Relaxed crystal structures

Na2CuP (Cmcm), relaxed in HSE06:
{"group": "Cmcm", "cell": {"a": 8.645, "b": 6.958, "c": 5.254}, "sites": [["Na", "8g", 0.1728, 0.3594, 0.25], ["Cu", "4a", 0, 0, 0], ["P", "4c", 0, 0.7396, 0.25]]}

CsNa2P (Pmmn), relaxed in HSE06:
{"group": "Pmmn", "origin": 2, "cell": {"a": 4.975, "b": 6.977, "c": 7.367}, "sites": [["Cs", "2a", 0.25, 0.25, 0.0722], ["Na", "4e", 0.25, 0.0379, 0.602], ["P", "2b", 0.25, 0.75, 0.3148]]}
